Relaxed structures: Fm-3m CsH(100) on P4mm PbTiO3(100)

4 cells of CsH(100) on 5 of PbTiO3(100), with [01-1] along [02-1]; the film is strained by +3.5% and −2.5% in the plane and +0.2% along its normal. The learned potential PET-MAD placed the film on the substrate, for up to three pairs of terminations. DFT then relaxed up to 6 Å on each side of the interface, with the rest of the substrate held and the rest of the film rigid, and the same atoms of each slab alone.

The interface (24 Cs, 24 H, 75 O, 25 Pb and 25 Ti atoms), relaxed in r2SCAN+rVV10:
173
Lattice="-7.7907 4.1329 0 -3.8953 -8.2659 0 0 0 50.4" pbc="T T F"
O -5.845 -5.685 7.528
Pb -7.781 -4.306 7.54
Pb -3.886 -4.306 7.54
O -9.741 -1.552 7.528
O -5.845 -1.552 7.528
O -1.95 -1.552 7.528
Pb -7.781 -0.173 7.54
Pb -3.886 -0.173 7.54
O -5.845 2.581 7.528
Pb -7.781 3.959 7.54
Ti -5.839 -6.052 9.376
O -7.793 -5.687 9.408
O -3.898 -5.687 9.408
O -9.745 -3.694 9.389
O -5.849 -3.694 9.389
O -1.954 -3.694 9.389
Ti -9.735 -1.919 9.376
Ti -5.839 -1.919 9.376
Ti -1.944 -1.919 9.376
O -7.793 -1.554 9.408
O -3.898 -1.554 9.408
O -5.849 0.439 9.389
O -1.954 0.439 9.389
Ti -5.839 2.214 9.376
O -7.793 2.578 9.408
O -5.847 -5.707 11.38
Pb -7.783 -4.147 11.404
Pb -3.887 -4.147 11.404
O -9.742 -1.575 11.38
O -5.847 -1.575 11.38
O -1.951 -1.575 11.38
Pb -7.783 -0.014 11.404
Pb -3.887 -0.015 11.404
O -5.847 2.558 11.38
Pb -7.783 4.118 11.404
Ti -5.843 -6.035 13.314
O -7.791 -5.723 13.314
O -3.895 -5.723 13.314
O -9.738 -3.69 13.314
O -5.843 -3.69 13.314
O -1.948 -3.69 13.314
Ti -9.738 -1.902 13.314
Ti -5.843 -1.902 13.314
Ti -1.948 -1.902 13.314
O -7.791 -1.59 13.314
O -3.895 -1.59 13.314
O -5.843 0.443 13.314
O -1.948 0.443 13.314
Ti -5.843 2.231 13.314
O -7.791 2.542 13.314
Pb -3.895 -8.25 15.262
O -5.843 -5.723 15.262
Pb -7.791 -4.117 15.262
Pb -3.895 -4.117 15.262
O -9.738 -1.59 15.262
O -5.843 -1.59 15.262
O -1.948 -1.59 15.262
Pb -7.791 0.016 15.262
Pb -3.895 0.016 15.262
O -5.843 2.542 15.262
Ti -5.843 -6.035 17.209
O -7.791 -5.723 17.209
O -3.895 -5.723 17.209
O -9.738 -3.69 17.209
O -5.843 -3.69 17.209
O -1.948 -3.69 17.209
Ti -9.738 -1.902 17.209
Ti -5.843 -1.902 17.209
Ti -1.948 -1.902 17.209
O -7.791 -1.59 17.209
O -3.895 -1.59 17.209
O -5.843 0.443 17.209
O -1.948 0.443 17.209
Ti -5.843 2.231 17.209
O -7.791 2.542 17.209
Pb -3.895 -8.25 19.157
O -5.843 -5.723 19.157
Pb -7.791 -4.117 19.157
Pb -3.895 -4.117 19.157
O -9.738 -1.59 19.157
O -5.843 -1.59 19.157
O -1.948 -1.59 19.157
Pb -7.791 0.016 19.157
Pb -3.895 0.016 19.157
O -5.843 2.542 19.157
Ti -5.843 -6.062 21.044
O -7.783 -5.717 21.088
O -3.901 -5.717 21.093
O -9.716 -3.674 21.122
O -5.845 -3.682 21.105
O -1.967 -3.676 21.117
Ti -9.735 -1.899 21.091
Ti -5.836 -1.91 21.099
Ti -1.945 -1.897 21.099
O -7.797 -1.588 21.116
O -3.897 -1.597 21.103
O -5.843 0.445 21.101
O -1.945 0.439 21.064
Ti -5.84 2.211 21.095
O -7.782 2.541 21.114
O -5.851 -5.774 23.011
O -1.962 -1.576 23.047
Pb -7.857 -4.094 23.059
Pb -3.82 -4.094 23.063
O -9.774 -1.575 23.051
O -5.845 -1.603 23.055
Pb -7.752 -0.015 23.147
O -5.796 2.55 23.054
Pb -7.771 4.098 23.142
Pb -3.898 -0.03 23.169
Ti -5.836 -6.024 24.794
O -9.74 -3.69 25.013
O -1.948 -3.716 25.026
Ti -5.816 -2.001 24.972
Ti -9.729 -1.923 24.965
Ti -1.925 -1.949 24.969
O -7.796 -1.686 25.015
O -3.9 -1.703 25.023
O -5.809 0.419 25.044
Ti -5.798 2.176 24.984
O -7.778 2.448 24.999
O -7.75 -5.778 25.124
O -3.943 -5.786 25.106
O -5.841 -3.772 25.084
O -1.963 0.474 25.061
H -9.732 -1.752 26.846
H -5.835 -1.774 26.817
H -1.94 -1.736 26.818
H -5.859 2.387 26.832
Cs -3.905 -7.972 27.3
Cs -7.837 -3.87 27.371
Cs -3.845 -3.843 27.381
Cs -7.765 0.23 27.36
Cs -3.912 0.215 27.622
H -4.943 -6.589 29.925
H -8.905 -4.546 30.271
H -2.833 -2.952 30.255
H -6.958 -0.71 30.257
Cs -9.807 -1.711 30.442
Cs -5.873 -3.618 30.641
Cs -7.778 2.365 30.565
Cs -4.899 -6.864 33.483
Cs -8.794 -4.797 33.483
H -5.873 -3.764 33.483
Cs -2.951 -2.731 33.483
H -9.768 -1.698 33.483
Cs -6.847 -0.664 33.483
H -3.925 0.369 33.483
H -7.821 2.435 33.483
H -4.899 -6.864 36.647
H -8.794 -4.797 36.647
Cs -5.873 -3.764 36.647
H -2.951 -2.731 36.647
Cs -9.768 -1.698 36.647
H -6.847 -0.664 36.647
Cs -3.925 0.369 36.647
Cs -7.821 2.435 36.647
Cs -4.888 -6.854 39.817
Cs -8.783 -4.788 39.817
H -5.878 -3.768 39.834
Cs -2.94 -2.721 39.817
H -9.773 -1.701 39.834
Cs -6.835 -0.655 39.817
H -3.93 0.365 39.834
H -7.826 2.432 39.834
H -4.902 -6.873 42.91
H -8.797 -4.806 42.91
H -2.954 -2.74 42.91
H -6.849 -0.673 42.91
Cs -5.873 -3.766 42.977
Cs -9.769 -1.699 42.977
Cs -3.926 0.367 42.977
Cs -7.821 2.434 42.977

The strained slab of Fm-3m CsH(100) alone (24 Cs and 24 H atoms), relaxed in r2SCAN+rVV10:
48
Lattice="-7.7907 4.1329 0 -3.8953 -8.2659 0 0 0 30.24" pbc="T T F"
Cs -4.798 -6.97 7.222
Cs -8.693 -4.913 7.186
Cs -2.856 -2.833 7.203
Cs -6.749 -0.775 7.199
H -5.771 -3.889 7.31
H -9.673 -1.824 7.317
H -3.827 0.249 7.3
H -7.713 2.309 7.301
H -8.693 -4.917 10.326
H -2.849 -2.849 10.329
H -6.764 -0.795 10.336
H -4.827 -6.999 10.355
Cs -5.772 -3.874 10.396
Cs -9.68 -1.829 10.404
Cs -3.843 0.254 10.387
Cs -7.715 2.32 10.382
Cs -4.801 -6.979 13.56
Cs -8.697 -4.912 13.56
H -5.775 -3.879 13.56
Cs -2.854 -2.846 13.56
H -9.671 -1.812 13.56
Cs -6.749 -0.779 13.56
H -3.827 0.254 13.56
H -7.723 2.32 13.56
H -4.801 -6.979 16.724
H -8.697 -4.912 16.724
Cs -5.775 -3.879 16.724
H -2.854 -2.846 16.724
Cs -9.671 -1.812 16.724
H -6.749 -0.779 16.724
Cs -3.827 0.254 16.724
Cs -7.723 2.32 16.724
Cs -4.79 -6.969 19.894
Cs -8.685 -4.903 19.894
H -5.78 -3.883 19.911
Cs -2.842 -2.837 19.894
H -9.675 -1.816 19.911
Cs -6.738 -0.77 19.894
H -3.832 0.25 19.911
H -7.728 2.317 19.911
H -4.804 -6.988 22.987
H -8.699 -4.921 22.987
H -2.856 -2.855 22.987
H -6.752 -0.788 22.987
Cs -5.776 -3.881 23.054
Cs -9.671 -1.814 23.054
Cs -3.828 0.252 23.054
Cs -7.723 2.319 23.054

The interface (24 Cs, 24 H, 75 O, 25 Pb and 25 Ti atoms), relaxed in r2SCAN+rVV10:
173
Lattice="-7.7907 4.1329 0 -3.8953 -8.2659 0 0 0 50.4" pbc="T T F"
O -7.788 -5.756 7.029
O -3.892 -5.756 7.029
O -7.788 -1.623 7.029
O -3.892 -1.623 7.029
O -7.788 2.51 7.029
O -9.738 -3.665 7.139
O -5.842 -3.665 7.139
O -1.947 -3.665 7.139
O -5.842 0.468 7.139
O -1.947 0.468 7.139
Ti -5.845 -6.03 7.217
Ti -9.741 -1.897 7.217
Ti -5.845 -1.897 7.217
Ti -1.95 -1.897 7.217
Ti -5.845 2.236 7.217
Pb -3.896 -8.19 8.882
Pb -7.791 -4.057 8.882
Pb -3.896 -4.057 8.882
Pb -7.791 0.076 8.882
Pb -3.896 0.076 8.882
O -5.843 -5.753 9.027
O -9.738 -1.62 9.027
O -5.843 -1.62 9.027
O -1.948 -1.62 9.027
O -5.843 2.512 9.027
Ti -5.849 -6.039 11.012
O -7.79 -5.717 10.99
O -3.894 -5.717 10.99
O -9.74 -3.671 10.993
O -5.845 -3.671 10.993
O -1.949 -3.671 10.993
Ti -9.745 -1.906 11.012
Ti -5.849 -1.906 11.012
Ti -1.954 -1.906 11.012
O -7.79 -1.584 10.99
O -3.894 -1.584 10.99
O -5.844 0.461 10.993
O -1.949 0.462 10.993
Ti -5.849 2.227 11.012
O -7.79 2.549 10.99
Pb -3.895 -8.25 12.926
O -5.843 -5.723 12.926
Pb -7.791 -4.117 12.926
Pb -3.895 -4.117 12.926
O -9.738 -1.59 12.926
O -5.843 -1.59 12.926
O -1.948 -1.59 12.926
Pb -7.791 0.016 12.926
Pb -3.895 0.016 12.926
O -5.843 2.542 12.926
Ti -5.843 -6.035 14.874
O -7.791 -5.723 14.874
O -3.895 -5.723 14.874
O -9.738 -3.69 14.874
O -5.843 -3.69 14.874
O -1.948 -3.69 14.874
Ti -9.738 -1.902 14.874
Ti -5.843 -1.902 14.874
Ti -1.948 -1.902 14.874
O -7.791 -1.59 14.874
O -3.895 -1.59 14.874
O -5.843 0.443 14.874
O -1.948 0.443 14.874
Ti -5.843 2.231 14.874
O -7.791 2.542 14.874
Pb -3.895 -8.25 16.821
O -5.843 -5.723 16.821
Pb -7.791 -4.117 16.821
Pb -3.895 -4.117 16.821
O -9.738 -1.59 16.821
O -5.843 -1.59 16.821
O -1.948 -1.59 16.821
Pb -7.791 0.016 16.821
Pb -3.895 0.016 16.821
O -5.843 2.542 16.821
Ti -5.843 -6.035 18.769
O -7.791 -5.723 18.769
O -3.895 -5.723 18.769
O -9.738 -3.69 18.769
O -5.843 -3.69 18.769
O -1.948 -3.69 18.769
Ti -9.738 -1.902 18.769
Ti -5.843 -1.902 18.769
Ti -1.948 -1.902 18.769
O -7.791 -1.59 18.769
O -3.895 -1.59 18.769
O -5.843 0.443 18.769
O -1.948 0.443 18.769
Ti -5.843 2.231 18.769
O -7.791 2.542 18.769
O -5.804 -5.72 20.702
Pb -3.897 -4.165 20.699
Pb -7.825 -4.136 20.67
O -9.75 -1.582 20.71
O -5.838 -1.57 20.701
O -1.948 -1.577 20.709
Pb -7.783 0.009 20.666
Pb -3.901 0.009 20.669
Pb -0.013 0.002 20.665
O -5.857 2.556 20.697
O -7.793 -5.735 22.609
O -5.848 -3.763 22.608
O -9.754 -3.705 22.638
O -7.766 -1.568 22.623
O -3.919 -1.556 22.62
Ti -5.902 -5.945 22.721
O -1.858 -3.72 22.702
Ti -5.85 -2.009 22.661
Ti -9.739 -1.922 22.707
Ti -1.978 -1.946 22.697
O -1.916 0.498 22.709
O -7.799 2.596 22.695
O -3.876 -5.739 22.783
O -5.866 0.503 22.784
Ti -5.815 2.339 22.76
Pb -7.7 -0.034 24.348
Pb -0.248 0.032 24.34
Pb -4.053 -0.139 24.424
O -5.853 -1.631 24.539
O -1.996 -1.51 24.515
O -5.919 -5.675 24.617
O -9.616 -1.621 24.589
O -5.759 2.667 24.598
Pb -7.818 -4.141 24.761
Pb -3.815 -4.54 24.855
H -3.891 -5.518 26.912
H -7.798 -4.179 27.166
Cs -2.561 1.255 27.435
Cs -4.977 -2.531 27.509
Cs -6.765 2.816 27.45
Cs -8.842 -1.011 27.607
H -5.73 0.206 27.727
H -1.947 -2.087 27.904
Cs -3.833 -5.941 30.677
Cs -7.736 -3.985 30.654
H -4.863 -2.92 30.716
H -8.683 -0.94 30.725
Cs -5.759 0.212 30.727
H -2.813 1.287 30.675
H -6.759 3.379 30.674
Cs -1.896 -1.863 30.777
H -3.836 -6 33.846
H -7.732 -3.933 33.846
Cs -4.81 -2.9 33.846
H -1.889 -1.867 33.846
Cs -8.705 -0.834 33.846
H -5.784 0.2 33.846
Cs -2.862 1.233 33.846
Cs -6.758 3.299 33.846
Cs -3.836 -6 37.009
Cs -7.732 -3.933 37.009
H -4.81 -2.9 37.009
Cs -1.889 -1.867 37.009
H -8.705 -0.834 37.009
Cs -5.784 0.2 37.009
H -2.862 1.233 37.009
H -6.758 3.299 37.009
H -3.841 -6.003 40.197
H -7.737 -3.937 40.197
Cs -4.799 -2.891 40.18
H -1.894 -1.871 40.197
Cs -8.694 -0.824 40.18
H -5.789 0.196 40.197
Cs -2.851 1.242 40.18
Cs -6.746 3.309 40.18
Cs -3.837 -6.002 43.34
Cs -7.732 -3.935 43.34
H -4.813 -2.909 43.273
Cs -1.889 -1.869 43.34
H -8.708 -0.843 43.273
Cs -5.784 0.198 43.34
H -2.865 1.224 43.273
H -6.76 3.29 43.273
